Relaxed structures: P-3m1 ZrS2(0001) on F-43m SiC(111)B

3 cells of ZrS2(0001) on 4 of SiC(111)B, with [01-10] along [10-1]; the film is strained by −3.4% and −3.4% in the plane and +3.1% along its normal. The learned potential PET-MAD placed the film on the substrate, for up to three pairs of terminations. DFT then relaxed up to 6 Å on each side of the interface, with the rest of the substrate held and the rest of the film rigid, and the same atoms of each slab alone.

The interface (36 C, 24 S, 36 Si and 12 Zr atoms), relaxed in r2SCAN+rVV10:
108
Lattice="6.1523 0 0 -3.0762 5.3281 0 0 0 57.6" pbc="T T F"
Si 0.001 0.042 6.589
Si -1.5 2.639 6.588
Si 1.499 2.637 6.587
C 3.075 3.548 6.83
C 1.515 0.898 6.871
C 4.641 0.9 6.874
C 0.001 3.517 6.873
Si 1.546 0.883 8.753
Si 4.609 0.883 8.754
Si 0 3.559 8.753
Si 3.076 3.551 8.839
C 0.001 1.776 9.409
C 3.077 1.772 9.389
C -1.536 4.441 9.389
C 1.535 4.441 9.39
Si 0 1.776 11.287
Si 3.076 1.776 11.287
Si -1.538 4.44 11.287
Si 1.538 4.44 11.287
C 0 0 11.915
C 3.076 0 11.915
C -1.538 2.664 11.915
C 1.538 2.664 11.915
Si 0 0 13.799
Si 3.076 0 13.799
Si -1.538 2.664 13.799
Si 1.538 2.664 13.799
C 1.538 0.888 14.427
C 4.614 0.888 14.427
C 0 3.552 14.427
C 3.076 3.552 14.427
Si 1.538 0.888 16.311
Si 4.614 0.888 16.311
Si 0 3.552 16.311
Si 3.076 3.552 16.311
C 0 1.776 16.939
C 3.076 1.776 16.939
C -1.538 4.44 16.939
C 1.538 4.44 16.939
Si 0 1.776 18.823
Si 3.076 1.776 18.823
Si -1.538 4.44 18.823
Si 1.538 4.44 18.823
C 0 0 19.451
C 3.076 0 19.451
C -1.538 2.664 19.451
C 1.538 2.664 19.451
Si 0 0 21.334
Si 3.076 0 21.334
Si -1.538 2.664 21.334
Si 1.538 2.664 21.334
C 1.538 0.888 21.962
C 4.614 0.888 21.962
C 0 3.552 21.962
C 3.076 3.552 21.962
Si 3.077 3.552 23.829
Si 1.523 0.896 23.865
Si 4.63 0.897 23.865
Si 0.001 3.535 23.865
C 3.076 1.781 24.427
C -1.541 4.437 24.428
C 1.543 4.439 24.427
C 0 1.776 24.611
Si 3.077 1.725 26.296
Si -1.493 4.466 26.296
Si 1.495 4.465 26.296
Si 0.001 1.776 26.669
C 3.077 0 26.819
C 1.642 2.724 27.04
C 4.512 2.723 27.04
C 3.077 5.208 27.04
Si 3.077 3.552 27.985
S 0.001 5.325 30.113
S 0.001 1.775 30.158
S 3.078 3.549 30.171
Zr 1.082 0.066 31.688
Zr 4.135 1.693 31.688
Zr 0.941 3.564 31.688
S 2.063 1.817 33.166
S -1.067 3.537 33.167
S 2.084 5.294 33.166
S 0.001 1.772 36.105
S 3.077 3.548 36.105
S 0.001 5.324 36.105
Zr 4.104 1.773 37.606
Zr 1.028 3.549 37.606
Zr -2.048 5.325 37.606
S 2.051 1.773 39.106
S -1.025 3.549 39.106
S 2.051 5.325 39.106
S 0.001 1.772 42.145
S 3.077 3.548 42.145
S 0.001 5.324 42.145
Zr 4.104 1.773 43.645
Zr 1.028 3.549 43.645
Zr -2.048 5.325 43.645
S 2.051 1.773 45.145
S -1.025 3.549 45.145
S 2.051 5.325 45.145
S 0.003 1.774 48.068
S 3.079 3.55 48.068
S 0.003 5.326 48.068
Zr 4.104 1.767 49.56
Zr 1.028 3.543 49.56
Zr -2.048 5.319 49.56
S 2.053 1.773 51.06
S -1.023 3.549 51.06
S 2.053 5.325 51.06

The strained slab of P-3m1 ZrS2(0001) alone (24 S and 12 Zr atoms), relaxed in r2SCAN+rVV10:
36
Lattice="6.1523 0 0 -3.0762 5.3281 0 0 0 34.56" pbc="T T F"
S 3.08 0.006 6.832
S 0.005 1.78 6.832
S 3.082 3.557 6.832
Zr 1.03 0.004 8.332
Zr 4.106 1.78 8.33
Zr 1.03 3.556 8.327
S 5.131 0.004 9.827
S 2.056 1.782 9.826
S -1.019 3.557 9.827
S 0.005 1.771 12.76
S 3.082 3.547 12.76
S 0.005 5.323 12.76
Zr 4.109 1.771 14.26
Zr 1.033 3.548 14.26
Zr -2.043 5.324 14.26
S 2.056 1.772 15.76
S -1.02 3.548 15.76
S 2.056 5.324 15.76
S 0.005 1.771 18.799
S 3.082 3.547 18.799
S 0.005 5.323 18.799
Zr 4.109 1.771 20.3
Zr 1.033 3.548 20.3
Zr -2.043 5.324 20.3
S 2.056 1.772 21.8
S -1.02 3.548 21.8
S 2.056 5.324 21.8
S 0.007 1.773 24.723
S 3.083 3.549 24.723
S 0.007 5.325 24.723
Zr 4.109 1.766 26.215
Zr 1.033 3.542 26.215
Zr -2.043 5.318 26.215
S 2.058 1.772 27.715
S -1.019 3.548 27.715
S 2.058 5.324 27.715

The interface (36 C, 24 S, 36 Si and 12 Zr atoms), relaxed in r2SCAN+rVV10:
108
Lattice="6.1523 0 0 -3.0762 5.3281 0 0 0 57.6" pbc="T T F"
C 3.077 1.777 6.743
Si 0.002 3.551 7.385
Si 1.597 0.923 7.634
Si 4.556 0.923 7.635
Si 3.076 3.485 7.632
C 0 1.791 8.092
C -1.524 4.432 8.087
C 1.525 4.432 8.09
C 3.077 1.776 8.447
Si 0 1.783 10.066
Si -1.533 4.436 10.063
Si 1.532 4.436 10.065
Si 3.076 1.774 10.223
C 6.152 0 10.67
C -1.523 2.673 10.717
C 1.521 2.672 10.716
C -0.001 5.307 10.717
Si 0 0 12.605
Si 3.076 0 12.605
Si -1.538 2.664 12.605
Si 1.538 2.664 12.605
C 1.538 0.888 13.233
C 4.614 0.888 13.233
C 0 3.552 13.233
C 3.076 3.552 13.233
Si 1.538 0.888 15.116
Si 4.614 0.888 15.116
Si 0 3.552 15.116
Si 3.076 3.552 15.116
C 0 1.776 15.744
C 3.076 1.776 15.744
C -1.538 4.44 15.744
C 1.538 4.44 15.744
Si 0 1.776 17.628
Si 3.076 1.776 17.628
Si -1.538 4.44 17.628
Si 1.538 4.44 17.628
C 0 0 18.256
C 3.076 0 18.256
C -1.538 2.664 18.256
C 1.538 2.664 18.256
Si 0 0 20.14
Si 3.076 0 20.14
Si -1.538 2.664 20.14
Si 1.538 2.664 20.14
C 1.538 0.888 20.768
C 4.614 0.888 20.768
C 0 3.552 20.768
C 3.076 3.552 20.768
Si 1.538 0.888 22.651
Si 4.614 0.888 22.651
Si 0 3.552 22.651
Si 3.076 3.552 22.651
C -0.004 1.776 23.281
C 3.079 1.776 23.277
C -1.539 4.434 23.284
C 1.541 4.445 23.271
Si 1.548 4.45 25.148
Si -0.004 1.776 25.171
Si 3.08 1.779 25.168
Si -1.538 4.424 25.173
C 1.537 2.676 25.745
C 0.015 0.004 25.804
C 3.076 0.001 25.771
C 4.615 2.646 25.841
Si 1.527 2.756 27.607
Si -0.013 5.24 27.642
Si 3.087 5.29 27.698
Si 4.546 2.675 27.783
C 4.604 0.817 28.306
C 1.525 0.955 28.272
C 3.015 3.572 28.348
S 4.738 0.283 30.074
S 1.694 1.387 30.052
S -0.927 3.436 30.135
Zr 2.867 3.526 30.867
Zr -0.255 1.72 31.84
Zr -0.23 5.214 31.822
S 3.752 1.863 32.998
S 1.049 3.476 32.97
S -2.366 5.089 32.992
S 1.814 1.707 36.005
S -1.262 3.483 36.005
S 1.814 5.259 36.005
Zr -0.235 1.707 37.505
Zr 2.841 3.483 37.505
Zr -0.235 5.259 37.505
S 3.864 1.708 39.005
S 0.788 3.484 39.005
S -2.288 5.26 39.005
S 1.814 1.707 42.044
S -1.262 3.483 42.044
S 1.814 5.259 42.044
Zr -0.235 1.707 43.545
Zr 2.841 3.483 43.545
Zr -0.235 5.259 43.545
S 3.864 1.708 45.045
S 0.788 3.484 45.045
S -2.288 5.26 45.045
S 1.816 1.709 47.968
S -1.261 3.485 47.968
S 1.816 5.261 47.968
Zr -0.235 1.702 49.46
Zr 2.841 3.478 49.46
Zr -0.235 5.254 49.46
S 3.866 1.708 50.96
S 0.79 3.484 50.96
S -2.286 5.26 50.96
